Relaxed crystal structures

BiGaO4 (Cmmm), relaxed in r2SCAN:
{"group": "Cmmm", "cell": {"a": 6.554, "b": 6.686, "c": 3.218}, "sites": [["Bi", "2a", 0, 0, 0], ["Ga", "2c", 0.5, 0, 0.5], ["O", "4g", 0.3156, 0, 0], ["O", "4j", 0, 0.2053, 0.5]]}

CaUO4 (Cmmm), relaxed in r2SCAN:
{"group": "Cmmm", "cell": {"a": 6.919, "b": 7.233, "c": 3.54}, "sites": [["U", "2a", 0, 0, 0], ["Ca", "2c", 0.5, 0, 0.5], ["O", "4g", 0.2799, 0, 0], ["O", "4j", 0, 0.1765, 0.5]]}

SrUO4 (Cmmm), relaxed in r2SCAN:
{"group": "Cmmm", "cell": {"a": 7.254, "b": 7.578, "c": 3.574}, "sites": [["U", "2a", 0, 0, 0], ["Sr", "2c", 0.5, 0, 0.5], ["O", "4g", 0.2658, 0, 0], ["O", "4j", 0, 0.1688, 0.5]]}

SrNpO4 (Cmmm), relaxed in r2SCAN:
{"group": "Cmmm", "cell": {"a": 7.228, "b": 7.566, "c": 3.543}, "sites": [["Np", "2a", 0, 0, 0], ["Sr", "2c", 0.5, 0, 0.5], ["O", "4g", 0.2634, 0, 0], ["O", "4j", 0, 0.1692, 0.5]]}

NaNpO4 (C2/m), relaxed in r2SCAN:
{"group": "C2/m", "cell": {"a": 7.227, "b": 6.856, "c": 3.491, "beta": 93.28}, "sites": [["Np", "2a", 0, 0, 0], ["Na", "2d", 0, 0.5, 0.5], ["O", "4g", 0, 0.2664, 0], ["O", "4i", 0.1734, 0, 0.4585]]}

EuUO4 (Cmmm), relaxed in r2SCAN:
{"group": "Cmmm", "cell": {"a": 7.082, "b": 7.373, "c": 3.58}, "sites": [["U", "2a", 0, 0, 0], ["Eu", "2c", 0.5, 0, 0.5], ["O", "4g", 0.2857, 0, 0], ["O", "4j", 0, 0.1759, 0.5]]}

AuTaO4 (Cmmm), relaxed in r2SCAN:
{"group": "Cmmm", "cell": {"a": 6.665, "b": 8.328, "c": 3.028}, "sites": [["Ta", "2a", 0, 0, 0], ["Au", "2c", 0.5, 0, 0.5], ["O", "4g", 0.3064, 0, 0], ["O", "4j", 0, 0.1512, 0.5]]}

PbUO4 (Cmmm), relaxed in r2SCAN:
{"group": "Cmmm", "cell": {"a": 7.424, "b": 7.612, "c": 3.558}, "sites": [["U", "2a", 0, 0, 0], ["Pb", "2c", 0.5, 0, 0.5], ["O", "4g", 0.261, 0, 0], ["O", "4j", 0, 0.1684, 0.5]]}

HgUO4 (Cmmm), relaxed in r2SCAN:
{"group": "Cmmm", "cell": {"a": 7.524, "b": 6.683, "c": 3.705}, "sites": [["U", "2a", 0, 0, 0], ["Hg", "2c", 0.5, 0, 0.5], ["O", "4g", 0.2446, 0, 0], ["O", "4j", 0, 0.1952, 0.5]]}

AgNpO4 (Cmmm), relaxed in r2SCAN:
{"group": "Cmmm", "cell": {"a": 7.309, "b": 6.847, "c": 3.5}, "sites": [["Np", "2a", 0, 0, 0], ["Ag", "2c", 0.5, 0, 0.5], ["O", "4g", 0.2489, 0, 0], ["O", "4j", 0, 0.1835, 0.5]]}

KNpO4 (Cmmm), relaxed in r2SCAN:
{"group": "Cmmm", "cell": {"a": 7.713, "b": 7.928, "c": 3.472}, "sites": [["Np", "2a", 0, 0, 0], ["K", "2c", 0.5, 0, 0.5], ["O", "4g", 0.2348, 0, 0], ["O", "4j", 0, 0.1576, 0.5]]}

AgNpO4 (R-3m), relaxed in r2SCAN:
{"group": "R-3m", "cell": {"a": 3.857, "c": 18.021}, "sites": [["Ag", "3a", 0, 0, 0], ["Np", "3b", 0, 0, 0.5], ["O", "6c", 0, 0, 0.1421], ["O", "6c", 0, 0, 0.3975]]}

AgNpO4 (Pbcm), relaxed in r2SCAN:
{"group": "Pbcm", "cell": {"a": 5.175, "b": 7.895, "c": 8.017}, "sites": [["Ag", "4d", 0.4601, 0.2075, 0.25], ["Np", "4a", 0, 0, 0], ["O", "4c", 0.1724, 0.25, 0], ["O", "4d", 0.1328, 0.5429, 0.25], ["O", "8e", 0.2971, 0.5852, 0.5809]]}
